Relaxed crystal structures

K2Be2Si3O9 (P21/c), relaxed in r2SCAN:
{"group": "P2_1/c", "cell": {"a": 10.212, "b": 6.91, "c": 12.119, "beta": 106.82}, "sites": [["K", "4e", 0.0395, 0.1285, 0.3566], ["K", "4e", 0.4402, 0.6111, 0.8525], ["Be", "4e", 0.0702, 0.5908, 0.4576], ["Be", "4e", 0.4358, 0.5725, 0.5575], ["Si", "4e", 0.243, 0.1809, 0.1269], ["Si", "4e", 0.2576, 0.0314, 0.8183], ["Si", "4e", 0.2618, 0.6141, 0.08], ["O", "4e", 0.0994, 0.0732, 0.0667], ["O", "4e", 0.1212, 0.6984, -0.0008], ["O", "4e", 0.123, 0.5063, 0.3561], ["O", "4e", 0.2422, 0.2461, 0.7564], ["O", "4e", 0.2596, 0.1221, 0.555], ["O", "4e", 0.264, 0.6261, 0.2174], ["O", "4e", 0.3739, 0.0489, 0.1407], ["O", "4e", 0.3983, 0.0187, 0.9219], ["O", "4e", 0.3985, 0.7021, 0.06]]}

La2Be2O5 (C2/c), relaxed in r2SCAN:
{"group": "C2/c", "cell": {"a": 7.534, "b": 7.35, "c": 7.432, "beta": 88.45}, "sites": [["La", "8f", 0.2631, 0.9646, 0.1957], ["Be", "8f", 0.0306, 0.2175, 0.0305], ["O", "4a", 0, 0, 0], ["O", "4c", 0.25, 0.25, 0], ["O", "4e", 0, 0.2507, 0.25], ["O", "8f", 0.9017, 0.3434, 0.9167]]}

Nd2Be2O5 (C2/c), relaxed in r2SCAN:
{"group": "C2/c", "cell": {"a": 7.488, "b": 7.234, "c": 7.294, "beta": 89.32}, "sites": [["Nd", "8f", 0.262, 0.9616, 0.1929], ["Be", "8f", 0.0299, 0.2197, 0.0296], ["O", "4a", 0, 0, 0], ["O", "4c", 0.25, 0.25, 0], ["O", "4e", 0, 0.2551, 0.25], ["O", "8f", 0.8968, 0.3443, 0.9132]]}

Ac2Be2O5 (C2/c), relaxed in r2SCAN:
{"group": "C2/c", "cell": {"a": 7.655, "b": 7.539, "c": 7.662, "beta": 86.93}, "sites": [["Ac", "8f", 0.2628, 0.9665, 0.1987], ["Be", "8f", 0.0317, 0.2143, 0.0318], ["O", "4a", 0, 0, 0], ["O", "4c", 0.25, 0.25, 0], ["O", "4e", 0, 0.2419, 0.25], ["O", "8f", 0.9107, 0.3392, 0.9218]]}

LaAcBe2O5 (Cc), relaxed in r2SCAN:
{"group": "Cc", "cell": {"a": 7.597, "b": 7.452, "c": 7.552, "beta": 87.72}, "sites": [["La", "4a", 0.263, 0.9646, 0.197], ["Ac", "4a", 0.7368, 0.035, 0.8055], ["Be", "4a", 0.0304, 0.2174, 0.0378], ["Be", "4a", 0.9678, 0.7862, 0.9752], ["O", "4a", 0.0013, 1.0028, 0.0043], ["O", "4a", 0.2498, 0.2491, 0.0118], ["O", "4a", -0.0081, 0.2463, 0.256], ["O", "4a", 0.9081, 0.3507, 0.9277], ["O", "4a", 0.0957, 0.6693, 0.089]]}

YAc3Be4O10 (P1), relaxed in r2SCAN:
{"group": "P1", "cell": {"a": 5.273, "b": 5.34, "c": 7.545, "alpha": 88.58, "beta": 88.01, "gamma": 89.3}, "sites": [["Y", "1a", 0.294, 0.2239, 0.1883], ["Ac", "1a", 0.228, 0.2884, 0.6966], ["Ac", "1a", 0.6968, 0.7561, 0.8113], ["Ac", "1a", 0.7652, 0.6969, 0.3036], ["Be", "1a", 0.8042, 0.2535, 0.049], ["Be", "1a", 0.258, 0.808, 0.5216], ["Be", "1a", 0.1757, 0.7682, 0.9819], ["Be", "1a", 0.7595, 0.1735, 0.4673], ["O", "1a", 0.9861, 0.0125, 0.01], ["O", "1a", 0.0392, 0.0097, 0.4604], ["O", "1a", 0.0154, 0.4998, 0.0293], ["O", "1a", 0.528, 0.9727, 0.5255], ["O", "1a", 0.7111, 0.238, 0.2585], ["O", "1a", 0.2169, 0.7568, 0.7526], ["O", "1a", 0.5519, 0.3058, 0.9414], ["O", "1a", 0.2693, 0.5497, 0.414], ["O", "1a", 0.4225, 0.8196, 0.0864], ["O", "1a", 0.7675, 0.4096, 0.5919]]}

NdAc3Be4O10 (P1), relaxed in r2SCAN:
{"group": "P1", "cell": {"a": 5.313, "b": 5.353, "c": 7.576, "alpha": 88.39, "beta": 88.01, "gamma": 89.03}, "sites": [["Nd", "1a", 0.2962, 0.2237, 0.1949], ["Ac", "1a", 0.226, 0.2901, 0.6989], ["Ac", "1a", 0.7006, 0.7636, 0.8044], ["Ac", "1a", 0.7678, 0.6985, 0.3014], ["Be", "1a", 0.8114, 0.2509, 0.0409], ["Be", "1a", 0.2499, 0.8092, 0.5261], ["Be", "1a", 0.1804, 0.7614, 0.975], ["Be", "1a", 0.7539, 0.1769, 0.4675], ["O", "1a", 0.9946, 0.0082, 0.0035], ["O", "1a", 0.0118, -0.0025, 0.4846], ["O", "1a", 0.0089, 0.5013, 0.0159], ["O", "1a", 0.5058, 0.9889, 0.5072], ["O", "1a", 0.7369, 0.24, 0.2537], ["O", "1a", 0.2321, 0.7546, 0.7515], ["O", "1a", 0.56, 0.2808, 0.9326], ["O", "1a", 0.26, 0.555, 0.4167], ["O", "1a", 0.4273, 0.7899, 0.0829], ["O", "1a", 0.7586, 0.4176, 0.5867]]}

SmAc3Be4O10 (P1), relaxed in r2SCAN:
{"group": "P1", "cell": {"a": 5.297, "b": 5.347, "c": 7.562, "alpha": 88.46, "beta": 88.01, "gamma": 89.15}, "sites": [["Sm", "1a", 0.2954, 0.2247, 0.1913], ["Ac", "1a", 0.2281, 0.2892, 0.6966], ["Ac", "1a", 0.6999, 0.7599, 0.8055], ["Ac", "1a", 0.7678, 0.6985, 0.3003], ["Be", "1a", 0.8094, 0.2532, 0.0423], ["Be", "1a", 0.2559, 0.8087, 0.5224], ["Be", "1a", 0.1795, 0.7655, 0.9759], ["Be", "1a", 0.759, 0.1758, 0.4654], ["O", "1a", 0.9916, 0.0111, 0.0035], ["O", "1a", 0.0272, 0.0033, 0.4706], ["O", "1a", 0.0135, 0.5017, 0.0201], ["O", "1a", 0.5184, 0.9819, 0.5141], ["O", "1a", 0.7277, 0.24, 0.2537], ["O", "1a", 0.2266, 0.7559, 0.75], ["O", "1a", 0.5577, 0.2947, 0.9345], ["O", "1a", 0.2678, 0.5523, 0.4139], ["O", "1a", 0.4263, 0.8049, 0.0826], ["O", "1a", 0.7661, 0.4143, 0.5871]]}

SmAcBe2O5 (Cc), relaxed in r2SCAN:
{"group": "Cc", "cell": {"a": 7.555, "b": 7.379, "c": 7.436, "beta": 88.68}, "sites": [["Sm", "4a", 0.263, 0.9621, 0.197], ["Ac", "4a", 0.7365, 0.0363, 0.8151], ["Be", "4a", 0.0307, 0.2218, 0.0466], ["Be", "4a", 0.9695, 0.7877, 0.9854], ["O", "4a", 0.0058, 0.0071, 0.0093], ["O", "4a", 0.2529, 0.2481, 0.03], ["O", "4a", 0.985, 0.2511, 0.2652], ["O", "4a", 0.9102, 0.3642, 0.9356], ["O", "4a", 0.107, 0.6832, 0.1035]]}

SmAcBe2O5 (C2), relaxed in r2SCAN:
{"group": "C2", "cell": {"a": 7.56, "b": 7.327, "c": 7.447, "beta": 88.52}, "sites": [["Sm", "4c", 0.2676, 0.963, 0.9432], ["Ac", "4c", 0.2581, 0.0377, 0.4452], ["Be", "4c", 0.0377, 0.2224, 0.7921], ["Be", "4c", 0.0239, 0.7871, 0.2647], ["O", "4c", 1.0115, 1.0035, 0.7648], ["O", "4c", 0.2606, 0.2518, 0.7688], ["O", "2a", 0, 0.2685, 0], ["O", "2b", 0, 0.7635, 0.5], ["O", "4c", 0.9159, 0.3508, 0.6734], ["O", "4c", 0.8869, 0.6655, 0.1578]]}

SmAcBe2O5 (C2), relaxed in r2SCAN:
{"group": "C2", "cell": {"a": 8.84, "b": 5.111, "c": 5.42, "beta": 123.09}, "sites": [["Sm", "2a", 0, 0, 0], ["Ac", "2b", 0, 0.4885, 0.5], ["Be", "4c", 0.7199, 0.0084, 0.1602], ["O", "2a", 0, 0.5042, 0], ["O", "4c", 0.2443, 0.7532, -0.0162], ["O", "4c", 0.8355, 0.0391, 0.5069]]}

SmAcBe2O5 (P21/c), relaxed in r2SCAN:
{"group": "P2_1/c", "cell": {"a": 7.528, "b": 7.365, "c": 7.503, "beta": 88.73}, "sites": [["Sm", "4e", 0.0331, 0.7295, 0.1791], ["Ac", "4e", 0.5006, 0.2112, 0.1998], ["Be", "4e", 0.7881, 0.9647, 0.0406], ["Be", "4e", 0.2711, 0.47, 0.0223], ["O", "2a", 0, 0, 0], ["O", "2d", 0.5, 0.5, 0], ["O", "4e", 0.7556, 0.7435, 0.0269], ["O", "4e", 0.7603, 0.0016, 0.2599], ["O", "4e", 0.6618, 0.0865, 0.921], ["O", "4e", 0.1486, 0.6039, 0.9132]]}
